Relaxed structures from a DFT study of the reaction InMe3 → InMe2* + Me* (dissociative adsorption) on bare α-Al2O3(0001)

They can include metastable forms, forms that only their symmetry keeps from distorting, and reference structures, such as a clean host or a free molecule. Many lattices were held, and may come from another functional. Learned potentials proposed many of the starting structures, and made any amorphous part.

A free molecule (3 C, 9 H and 1 In atoms), relaxed in r2SCAN+rVV10:
13
pbc="F F F"
In -0.019 0.014 -0.005
C -2.099 -0.591 0.088
H -2.184 -1.488 0.71
H -2.479 -0.841 -0.904
H -2.727 0.184 0.528
C 0.749 1.568 1.302
H -0.048 2.067 1.854
H 1.301 2.313 0.725
H 1.447 1.13 2.021
C 1.327 -0.962 -1.4
H 2.083 -1.529 -0.85
H 0.796 -1.646 -2.065
H 1.853 -0.219 -2.005

A slab (56 Al, 3 C, 9 H, 1 In and 84 O atoms), relaxed in r2SCAN+rVV10 with the first 35 atoms held:
153
Lattice="12.5758 0 0 -6.2879 10.891 0 0 0 25" pbc="T T F"
Al 0.001 0 6
Al 8.085 1.556 6
Al 3.594 3.112 6
Al -0.897 4.668 6
Al 7.187 6.224 6
Al 2.696 7.78 6
Al -1.796 9.335 6
O 11.002 0.59 6.137
O 1.299 1.069 6.137
O 3.871 1.453 6.137
O 6.511 2.146 6.137
O 9.383 2.625 6.137
O -0.621 3.009 6.137
O 2.019 3.702 6.137
O 4.892 4.181 6.137
O 7.464 4.565 6.137
O -2.472 5.258 6.137
O 0.401 5.737 6.137
O 2.972 6.121 6.137
O 5.612 6.814 6.137
O -4.091 7.293 6.137
O -1.519 7.677 6.137
O 1.121 8.369 6.137
O 3.994 8.848 6.137
O 6.565 9.233 6.137
O -3.37 9.925 6.137
O -0.498 10.404 6.137
O 2.074 10.789 6.137
Al 5.391 1.038 7.002
Al 0.899 2.594 7.002
Al 8.984 4.149 7.002
Al 4.492 5.705 7.002
Al 0.001 7.261 7.002
Al -4.491 8.817 7.002
Al 3.594 10.373 7.002
Al 2.701 0.518 7.284
Al 10.786 2.083 7.278
Al 6.285 3.635 7.279
Al 1.795 5.185 7.283
Al -2.694 6.741 7.287
Al 5.394 8.292 7.284
Al 0.891 9.852 7.276
O 4.286 0.06 8.28
O 6.804 0.557 8.276
O 9.592 0.927 8.268
O -0.232 1.597 8.302
O 2.285 2.114 8.276
O 5.103 2.489 8.275
O 7.869 3.189 8.256
O 10.384 3.669 8.275
O 0.604 4.037 8.278
O 3.375 4.736 8.279
O 5.886 5.237 8.276
O 8.694 5.601 8.284
O -1.107 6.289 8.274
O 1.4 6.781 8.277
O 4.2 7.175 8.297
O 6.972 7.843 8.281
O -3.084 8.338 8.284
O -0.281 8.711 8.277
O 2.486 9.393 8.283
O 4.996 9.907 8.293
O -4.766 10.264 8.277
Al 8.08 1.592 9.105
Al 3.586 3.111 9.172
Al -0.901 4.671 9.179
Al 7.183 6.22 9.185
Al 2.671 7.764 9.193
Al -1.783 9.333 9.185
Al -6.247 10.867 9.187
Al 3.585 10.373 9.49
Al 5.378 1.036 9.613
Al 0.889 2.591 9.587
Al 8.991 4.17 9.617
Al 4.493 5.709 9.585
Al -0.007 7.254 9.586
Al -4.47 8.803 9.59
O 3.85 1.669 10.437
O 6.714 2.049 10.427
O 9.195 2.512 10.431
O -2.27 5.16 10.445
O 8.405 0.076 10.499
O 1.079 0.965 10.489
O -0.62 3.205 10.478
O 2.182 3.589 10.473
O 4.703 4.093 10.465
O 7.456 4.749 10.473
O 0.221 5.64 10.478
O 2.987 6.351 10.48
O 5.789 6.695 10.489
O 8.305 7.184 10.475
O -1.497 7.886 10.491
O 1.295 8.249 10.475
O 3.812 8.837 10.542
O 6.589 9.442 10.469
O -3.183 9.814 10.476
O -0.657 10.302 10.469
O 11.05 0.435 10.594
Al 2.735 0.518 11.492
Al 10.757 2.135 11.514
Al 6.277 3.614 11.479
Al 1.789 5.18 11.479
Al -2.698 6.717 11.491
Al 5.437 8.276 11.52
Al 0.882 9.846 11.496
Al 8.068 1.596 11.6
Al 3.609 3.09 11.743
Al -0.933 4.665 11.764
Al 7.227 6.174 11.77
Al 2.688 7.777 11.803
Al -1.785 9.362 11.77
Al -6.259 10.882 11.806
Al 3.644 10.348 12.108
O 5.135 2.657 12.546
O 4.134 0.001 12.599
O 6.955 0.53 12.629
O 9.535 1.101 12.623
O -0.415 1.53 12.632
O 2.47 2.002 12.62
O 10.502 3.574 12.592
O 0.607 4.254 12.617
O 3.196 4.623 12.607
O 6.087 5.078 12.636
O 8.732 5.752 12.592
O -1.298 6.189 12.635
O 1.568 6.667 12.637
O 4.227 7.339 12.617
O 6.821 7.714 12.633
O -2.895 8.225 12.626
O -0.266 8.935 12.647
O 2.308 9.351 12.582
O 5.185 9.763 12.606
O -4.736 10.463 12.637
Al 0.893 2.598 12.746
O 7.764 3.007 12.726
Al 4.508 5.678 12.744
Al -0.008 7.265 12.751
Al -4.471 8.8 12.789
Al 5.339 1.072 13.227
Al 9.024 4.193 13.298
In 8.088 1.419 14.306
C 5.496 1.264 15.211
C 9.009 4.076 15.28
H 4.415 1.431 15.358
H 9.347 5.087 15.556
H 5.941 2.148 15.688
H 5.749 0.388 15.816
H 9.726 3.399 15.756
H 8.043 3.957 15.789
H 9.889 0.708 16.131
C 8.801 0.675 16.158
H 2.169 10.537 16.262
H 8.417 1.292 16.969

A slab (56 Al, 3 C, 9 H, 1 In and 84 O atoms), relaxed in r2SCAN+rVV10 with the first 35 atoms held:
153
Lattice="12.5758 0 0 -6.2879 10.891 0 0 0 25" pbc="T T F"
Al 0.001 0 6
Al 8.085 1.556 6
Al 3.594 3.112 6
Al -0.897 4.668 6
Al 7.187 6.224 6
Al 2.696 7.78 6
Al -1.796 9.335 6
O 11.002 0.59 6.137
O 1.299 1.069 6.137
O 3.871 1.453 6.137
O 6.511 2.146 6.137
O 9.383 2.625 6.137
O -0.621 3.009 6.137
O 2.019 3.702 6.137
O 4.892 4.181 6.137
O 7.464 4.565 6.137
O -2.472 5.258 6.137
O 0.401 5.737 6.137
O 2.972 6.121 6.137
O 5.612 6.814 6.137
O -4.091 7.293 6.137
O -1.519 7.677 6.137
O 1.121 8.369 6.137
O 3.994 8.848 6.137
O 6.565 9.233 6.137
O -3.37 9.925 6.137
O -0.498 10.404 6.137
O 2.074 10.789 6.137
Al 5.391 1.038 7.002
Al 0.899 2.594 7.002
Al 8.984 4.149 7.002
Al 4.492 5.705 7.002
Al 0.001 7.261 7.002
Al -4.491 8.817 7.002
Al 3.594 10.373 7.002
Al 2.701 0.514 7.28
Al 10.77 2.076 7.276
Al 6.292 3.631 7.284
Al 1.802 5.192 7.28
Al -2.696 6.744 7.283
Al 5.387 8.294 7.282
Al 0.901 9.854 7.284
O 4.278 0.065 8.281
O 6.792 0.557 8.277
O 9.598 0.929 8.271
O -0.203 1.614 8.276
O 2.303 2.122 8.287
O 5.111 2.486 8.276
O 7.876 3.176 8.275
O 10.4 3.672 8.287
O 0.606 4.045 8.278
O 3.364 4.711 8.298
O 5.882 5.228 8.275
O 8.701 5.604 8.28
O -1.114 6.298 8.275
O 1.399 6.781 8.278
O 4.198 7.143 8.271
O 6.972 7.851 8.281
O -3.092 8.352 8.282
O -0.288 8.715 8.282
O 2.476 9.397 8.281
O 4.99 9.886 8.269
O -4.779 10.291 8.295
Al 8.087 1.551 9.169
Al 3.627 3.095 9.193
Al -0.903 4.704 9.175
Al 7.179 6.225 9.176
Al 2.696 7.773 9.179
Al -1.792 9.342 9.184
Al 6.261 10.868 9.163
Al 0.902 2.598 9.476
Al 5.408 1.033 9.589
Al 8.974 4.161 9.609
Al 4.485 5.704 9.59
Al 0.003 7.275 9.588
Al -4.483 8.822 9.589
Al 3.578 10.35 9.61
O 11.195 0.483 10.426
O 9.213 2.507 10.433
O 7.451 4.79 10.438
O 3.812 8.721 10.439
O 8.385 0.132 10.483
O 3.897 1.664 10.472
O 6.696 2.032 10.468
O -0.568 3.181 10.495
O 4.687 4.078 10.484
O -2.269 5.127 10.475
O 0.206 5.65 10.471
O 2.972 6.316 10.484
O 5.777 6.706 10.478
O 8.302 7.206 10.472
O -1.511 7.885 10.485
O 1.297 8.261 10.474
O 6.582 9.473 10.465
O -3.194 9.828 10.487
O -0.67 10.312 10.486
O 1.104 1.086 10.573
O 2.105 3.544 10.55
Al 10.751 2.05 11.308
Al 2.732 0.516 11.529
Al 6.337 3.63 11.478
Al 1.784 5.216 11.519
Al -2.709 6.726 11.496
Al 5.366 8.314 11.485
Al 0.942 9.867 11.496
Al 8.121 1.568 11.766
Al 3.639 3.105 11.806
Al -0.922 4.687 11.776
Al 7.199 6.214 11.75
Al 2.702 7.811 11.758
Al -1.779 9.33 11.761
Al 6.251 10.861 11.772
Al 0.968 2.602 12.073
O 7.009 0.462 12.644
O -0.396 1.581 12.579
O 2.49 1.999 12.604
O 5.159 2.693 12.636
O 7.741 3.107 12.554
O 10.494 3.544 12.613
O 0.598 4.216 12.582
O 3.201 4.643 12.62
O 6.075 5.113 12.621
O 8.713 5.783 12.588
O -1.299 6.196 12.649
O 1.577 6.689 12.633
O 4.21 7.372 12.632
O 6.781 7.752 12.607
O -2.912 8.231 12.626
O -0.262 8.933 12.631
O 2.326 9.333 12.587
O 5.109 9.8 12.58
O -4.783 10.472 12.621
O -2.165 10.853 12.64
O 9.682 1.126 12.677
Al 4.501 5.714 12.748
Al 5.426 1.032 12.778
Al 0.001 7.273 12.772
Al -4.492 8.812 12.764
Al 8.909 4.193 13.237
Al 3.585 10.295 13.278
In 10.879 2.156 14.224
C 8.932 3.965 15.213
C 3.646 10.423 15.254
H 7.993 4.504 15.422
H 3.287 9.421 15.535
H 8.761 2.984 15.676
H 4.625 10.517 15.736
H 9.244 0.226 15.752
H 9.711 4.476 15.787
H 0.149 1.667 16.076
C -0.714 2.332 16.093
H -0.389 3.366 16.207
H 11.18 2.056 16.895

A slab (56 Al, 3 C, 9 H, 1 In and 84 O atoms), relaxed in r2SCAN+rVV10 with the first 35 atoms held:
153
Lattice="12.5758 0 0 -6.2879 10.891 0 0 0 25" pbc="T T F"
Al 0.001 0 6
Al 8.085 1.556 6
Al 3.594 3.112 6
Al -0.897 4.668 6
Al 7.187 6.224 6
Al 2.696 7.78 6
Al -1.796 9.335 6
O 11.002 0.59 6.137
O 1.299 1.069 6.137
O 3.871 1.453 6.137
O 6.511 2.146 6.137
O 9.383 2.625 6.137
O -0.621 3.009 6.137
O 2.019 3.702 6.137
O 4.892 4.181 6.137
O 7.464 4.565 6.137
O -2.472 5.258 6.137
O 0.401 5.737 6.137
O 2.972 6.121 6.137
O 5.612 6.814 6.137
O -4.091 7.293 6.137
O -1.519 7.677 6.137
O 1.121 8.369 6.137
O 3.994 8.848 6.137
O 6.565 9.233 6.137
O -3.37 9.925 6.137
O -0.498 10.404 6.137
O 2.074 10.789 6.137
Al 5.391 1.038 7.002
Al 0.899 2.594 7.002
Al 8.984 4.149 7.002
Al 4.492 5.705 7.002
Al 0.001 7.261 7.002
Al -4.491 8.817 7.002
Al 3.594 10.373 7.002
Al 2.696 0.521 7.285
Al 10.784 2.066 7.276
Al 6.282 3.632 7.28
Al 1.803 5.186 7.281
Al -2.693 6.749 7.279
Al 5.388 8.301 7.284
Al 0.898 9.851 7.283
O 4.277 0.06 8.282
O 6.782 0.553 8.275
O 9.587 0.947 8.287
O -0.212 1.624 8.27
O 2.303 2.113 8.281
O 5.107 2.488 8.278
O 7.873 3.169 8.278
O 10.383 3.685 8.276
O 0.623 4.045 8.269
O 3.395 4.731 8.271
O 5.917 5.225 8.298
O 8.69 5.601 8.287
O -1.132 6.274 8.295
O 1.394 6.78 8.28
O 4.21 7.148 8.275
O 6.971 7.85 8.276
O -3.092 8.339 8.281
O -0.296 8.704 8.282
O 2.475 9.4 8.28
O 4.991 9.901 8.275
O -4.775 10.271 8.277
Al 0.005 0.004 9.169
Al 8.058 1.534 9.175
Al 3.6 3.116 9.179
Al -0.863 4.654 9.162
Al 7.185 6.26 9.193
Al 2.698 7.772 9.176
Al -1.803 9.336 9.184
Al 8.977 4.149 9.478
Al 5.377 1.032 9.589
Al 0.927 2.591 9.609
Al 4.495 5.699 9.59
Al -0.008 7.264 9.588
Al -4.495 8.834 9.589
Al 3.589 10.359 9.609
O 11.19 0.502 10.432
O -0.625 3.23 10.425
O 2.221 3.608 10.439
O 3.805 8.725 10.438
O 8.373 0.138 10.474
O 1.085 0.972 10.482
O 3.877 1.66 10.475
O 6.683 2.021 10.471
O 9.208 2.585 10.494
O 4.723 4.083 10.484
O 7.555 4.72 10.55
O 0.183 5.631 10.464
O 2.982 6.318 10.477
O 5.803 6.688 10.484
O 8.289 7.209 10.472
O -1.524 7.878 10.487
O 1.287 8.255 10.472
O 6.571 9.45 10.467
O -3.204 9.822 10.486
O -0.682 10.307 10.485
O -2.39 5.08 10.574
Al 10.815 2.062 11.309
Al 2.662 0.55 11.496
Al 6.27 3.605 11.519
Al 1.795 5.157 11.484
Al -2.711 6.775 11.527
Al 5.367 8.341 11.475
Al 0.92 9.849 11.495
Al 2.697 7.796 11.75
Al 12.549 0.025 11.765
Al 8.079 1.527 11.774
Al 3.563 3.103 11.758
Al -0.853 4.649 11.772
Al 7.17 6.266 11.806
Al -1.8 9.352 11.76
Al 8.945 4.204 12.08
O 6.962 0.444 12.648
O 9.65 1.093 12.608
O 2.433 2.015 12.587
O 5.098 2.688 12.633
O 7.728 3.078 12.582
O 10.509 3.531 12.581
O 0.637 4.193 12.578
O 3.19 4.629 12.631
O 6.057 5.118 12.621
O 8.703 5.825 12.605
O -1.288 6.18 12.621
O 1.574 6.665 12.606
O 4.213 7.374 12.622
O 6.767 7.789 12.636
O -2.926 8.256 12.641
O -0.281 8.921 12.626
O 2.313 9.322 12.589
O 5.118 9.818 12.552
O -4.802 10.505 12.643
O -2.215 10.865 12.631
O -0.425 1.596 12.677
Al 4.48 5.71 12.748
Al 5.379 1.031 12.774
Al 0.004 7.262 12.763
Al -4.504 8.85 12.781
Al 3.594 10.288 13.231
Al 0.97 2.626 13.278
In 10.657 2.104 14.228
C 3.781 10.423 15.209
C 0.83 2.628 15.253
H 3.834 9.336 15.388
H 1.871 2.854 15.532
H 0.234 3.413 15.73
H 4.692 10.792 15.699
H 0.604 1.678 15.756
H 2.924 10.791 15.781
H 10.044 3.972 16.008
C 10.026 2.886 16.094
H 9.011 2.54 16.289
H 10.701 2.552 16.879

A slab (56 Al, 3 C, 9 H, 1 In and 84 O atoms), relaxed in r2SCAN+rVV10 with the first 35 atoms held:
153
Lattice="12.5758 0 0 -6.2879 10.891 0 0 0 25" pbc="T T F"
Al 0.001 0 6
Al 8.085 1.556 6
Al 3.594 3.112 6
Al -0.897 4.668 6
Al 7.187 6.224 6
Al 2.696 7.78 6
Al -1.796 9.335 6
O 11.002 0.59 6.137
O 1.299 1.069 6.137
O 3.871 1.453 6.137
O 6.511 2.146 6.137
O 9.383 2.625 6.137
O -0.621 3.009 6.137
O 2.019 3.702 6.137
O 4.892 4.181 6.137
O 7.464 4.565 6.137
O -2.472 5.258 6.137
O 0.401 5.737 6.137
O 2.972 6.121 6.137
O 5.612 6.814 6.137
O -4.091 7.293 6.137
O -1.519 7.677 6.137
O 1.121 8.369 6.137
O 3.994 8.848 6.137
O 6.565 9.233 6.137
O -3.37 9.925 6.137
O -0.498 10.404 6.137
O 2.074 10.789 6.137
Al 5.391 1.038 7.002
Al 0.899 2.594 7.002
Al 8.984 4.149 7.002
Al 4.492 5.705 7.002
Al 0.001 7.261 7.002
Al -4.491 8.817 7.002
Al 3.594 10.373 7.002
Al 2.696 0.521 7.285
Al 10.784 2.066 7.276
Al 6.282 3.632 7.28
Al 1.803 5.186 7.281
Al -2.693 6.749 7.279
Al 5.388 8.301 7.284
Al 0.899 9.851 7.283
O 4.277 0.06 8.282
O 6.782 0.553 8.275
O 9.587 0.947 8.287
O -0.212 1.624 8.27
O 2.303 2.113 8.281
O 5.107 2.488 8.278
O 7.873 3.169 8.278
O 10.383 3.685 8.275
O 0.623 4.045 8.268
O 3.395 4.731 8.271
O 5.917 5.225 8.298
O 8.69 5.6 8.287
O -1.132 6.274 8.294
O 1.394 6.78 8.28
O 4.21 7.147 8.275
O 6.971 7.85 8.276
O -3.092 8.339 8.281
O -0.296 8.704 8.282
O 2.475 9.401 8.28
O 4.991 9.901 8.275
O -4.775 10.271 8.277
Al 0.005 0.005 9.17
Al 8.057 1.534 9.176
Al 3.6 3.116 9.179
Al -0.864 4.655 9.162
Al 7.186 6.261 9.193
Al 2.699 7.772 9.176
Al -1.803 9.336 9.184
Al 8.978 4.149 9.476
Al 5.378 1.032 9.589
Al 0.927 2.591 9.609
Al 4.496 5.699 9.59
Al -0.007 7.265 9.588
Al -4.495 8.834 9.589
Al 3.59 10.359 9.609
O 11.19 0.503 10.433
O -0.625 3.23 10.424
O 2.221 3.608 10.438
O 3.806 8.725 10.437
O 8.374 0.139 10.475
O 1.085 0.973 10.483
O 3.877 1.66 10.474
O 6.683 2.021 10.472
O 9.208 2.586 10.496
O 4.724 4.083 10.484
O 0.184 5.632 10.463
O 2.983 6.317 10.477
O 5.804 6.688 10.484
O 8.289 7.209 10.472
O -1.524 7.878 10.487
O 1.288 8.255 10.471
O 6.572 9.451 10.467
O -3.204 9.822 10.486
O -0.682 10.307 10.486
O 7.557 4.719 10.55
O -2.389 5.081 10.572
Al 10.816 2.063 11.311
Al 2.663 0.549 11.495
Al 6.271 3.604 11.52
Al 1.796 5.158 11.483
Al -2.711 6.776 11.528
Al 5.367 8.341 11.476
Al 0.921 9.849 11.496
Al 2.697 7.796 11.75
Al 12.549 0.025 11.766
Al 8.081 1.526 11.777
Al 3.564 3.102 11.758
Al -0.853 4.651 11.77
Al 7.171 6.266 11.807
Al -1.8 9.352 11.76
Al 8.944 4.204 12.074
O 6.962 0.444 12.649
O 9.651 1.093 12.613
O 2.433 2.015 12.586
O 5.098 2.688 12.634
O 7.729 3.078 12.584
O 10.51 3.534 12.578
O 0.638 4.194 12.576
O 3.19 4.629 12.631
O 6.057 5.118 12.621
O 8.703 5.823 12.605
O -1.287 6.18 12.62
O 1.575 6.665 12.606
O 4.213 7.374 12.622
O 6.768 7.789 12.636
O -2.926 8.256 12.641
O -0.281 8.921 12.626
O 2.314 9.322 12.588
O 5.118 9.818 12.551
O -4.802 10.506 12.644
O -2.215 10.864 12.631
O -0.426 1.597 12.681
Al 4.48 5.71 12.749
Al 5.379 1.03 12.775
Al 0.005 7.262 12.765
Al -4.504 8.851 12.782
Al 3.595 10.287 13.234
Al 0.97 2.627 13.275
In 10.657 2.119 14.23
C 3.777 10.404 15.21
C 0.836 2.649 15.252
H 3.883 9.321 15.389
H 1.897 2.781 15.518
H 0.321 3.504 15.7
H 4.661 10.82 15.714
H 0.526 1.744 15.788
H 9.222 3.703 15.786
H 2.895 10.73 15.769
C 9.937 2.925 16.057
H 9.446 2.14 16.628
H -1.814 3.349 16.625

A slab (56 Al, 3 C, 9 H, 1 In and 84 O atoms), relaxed in r2SCAN+rVV10 with the first 35 atoms held:
153
Lattice="12.5758 0 0 -6.2879 10.891 0 0 0 25" pbc="T T F"
Al 0.001 0 6
Al 8.085 1.556 6
Al 3.594 3.112 6
Al -0.897 4.668 6
Al 7.187 6.224 6
Al 2.696 7.78 6
Al -1.796 9.335 6
O 11.002 0.59 6.137
O 1.299 1.069 6.137
O 3.871 1.453 6.137
O 6.511 2.146 6.137
O 9.383 2.625 6.137
O -0.621 3.009 6.137
O 2.019 3.702 6.137
O 4.892 4.181 6.137
O 7.464 4.565 6.137
O -2.472 5.258 6.137
O 0.401 5.737 6.137
O 2.972 6.121 6.137
O 5.612 6.814 6.137
O -4.091 7.293 6.137
O -1.519 7.677 6.137
O 1.121 8.369 6.137
O 3.994 8.848 6.137
O 6.565 9.233 6.137
O -3.37 9.925 6.137
O -0.498 10.404 6.137
O 2.074 10.788 6.137
Al 5.39 1.038 7.002
Al 0.899 2.594 7.002
Al 8.984 4.149 7.002
Al 4.492 5.705 7.002
Al 0.001 7.261 7.002
Al -4.49 8.817 7.002
Al 3.594 10.373 7.002
Al 2.699 0.52 7.284
Al 10.786 2.083 7.276
Al 6.287 3.636 7.281
Al 1.796 5.183 7.284
Al -2.695 6.741 7.285
Al 5.393 8.292 7.281
Al 0.892 9.852 7.279
O 4.289 0.059 8.283
O 6.811 0.551 8.295
O 9.584 0.926 8.276
O -0.222 1.605 8.287
O 2.301 2.111 8.28
O 5.111 2.485 8.28
O 7.864 3.184 8.269
O 10.379 3.672 8.27
O 0.61 4.039 8.275
O 3.384 4.74 8.275
O 5.885 5.242 8.271
O 8.697 5.605 8.281
O -1.115 6.288 8.277
O 1.396 6.779 8.276
O 4.196 7.179 8.298
O 6.971 7.846 8.278
O -3.087 8.34 8.282
O -0.285 8.711 8.281
O 2.484 9.393 8.287
O 4.998 9.901 8.279
O -4.766 10.264 8.275
Al 8.08 1.592 9.163
Al 3.6 3.118 9.176
Al -0.903 4.669 9.169
Al 7.181 6.227 9.18
Al 2.665 7.76 9.193
Al -1.792 9.329 9.184
Al -6.253 10.878 9.176
Al 3.597 10.368 9.477
Al 5.392 1.028 9.588
Al 0.914 2.596 9.609
Al 8.972 4.175 9.609
Al 4.495 5.711 9.59
Al -0.011 7.248 9.589
Al -4.479 8.807 9.589
O 9.194 2.511 10.426
O -0.638 3.216 10.433
O 2.221 3.6 10.438
O 7.444 4.786 10.44
O 11.125 0.459 10.495
O 1.085 0.958 10.475
O 3.888 1.655 10.472
O 6.71 2.011 10.465
O 4.717 4.092 10.477
O -2.281 5.121 10.482
O 0.21 5.632 10.467
O 2.985 6.35 10.483
O 5.782 6.716 10.484
O 8.303 7.194 10.475
O -1.512 7.872 10.487
O 1.291 8.242 10.472
O 6.588 9.444 10.471
O -3.193 9.814 10.486
O -0.669 10.3 10.487
O 8.474 0.058 10.574
O 3.814 8.852 10.55
Al 10.774 2.112 11.309
Al 2.69 0.54 11.495
Al 6.315 3.644 11.485
Al 1.773 5.145 11.477
Al -2.703 6.698 11.497
Al 5.423 8.295 11.52
Al 0.879 9.824 11.529
Al 0.03 0.012 11.776
Al 8.079 1.605 11.772
Al 3.58 3.106 11.75
Al -0.903 4.631 11.766
Al 7.211 6.201 11.759
Al 2.668 7.745 11.806
Al -1.808 9.323 11.761
Al 3.567 10.31 12.078
O 6.971 0.463 12.621
O 9.653 1.11 12.579
O -0.38 1.588 12.613
O 2.45 2.01 12.588
O 5.121 2.699 12.607
O 7.73 3.123 12.581
O 0.619 4.19 12.553
O 3.188 4.63 12.621
O 6.075 5.116 12.632
O 8.718 5.767 12.588
O -1.305 6.148 12.643
O 1.551 6.634 12.636
O 4.218 7.354 12.62
O 6.802 7.738 12.634
O -2.911 8.208 12.632
O -0.295 8.897 12.641
O 2.284 9.292 12.606
O 5.15 9.822 12.583
O -4.762 10.474 12.649
O -2.193 10.854 12.627
O 10.508 3.501 12.677
Al 4.495 5.693 12.749
Al 5.388 1.04 12.764
Al -0.02 7.234 12.778
Al -4.479 8.81 12.774
Al 0.975 2.636 13.237
Al 8.921 4.196 13.28
In 10.803 1.952 14.225
C 0.769 2.732 15.213
C 9.003 4.077 15.256
H 1.705 3.281 15.413
H 8.298 4.875 15.535
H 8.613 3.176 15.741
H 0.006 3.37 15.68
H 0.829 1.803 15.79
H 9.945 4.348 15.75
H 11.137 0.14 16.146
H 9.429 0.659 16.105
C 10.465 0.996 16.086
H 10.657 1.692 16.9
